Relaxed crystal structures

Li6Rh2In (R-3m), relaxed in r2SCAN:
{"group": "R-3m", "cell": {"a": 7.676, "c": 7.806}, "sites": [["Li", "18f", 0.3251, 0, 0], ["Rh", "6c", 0, 0, 0.1623], ["In", "3b", 0, 0, 0.5]]}
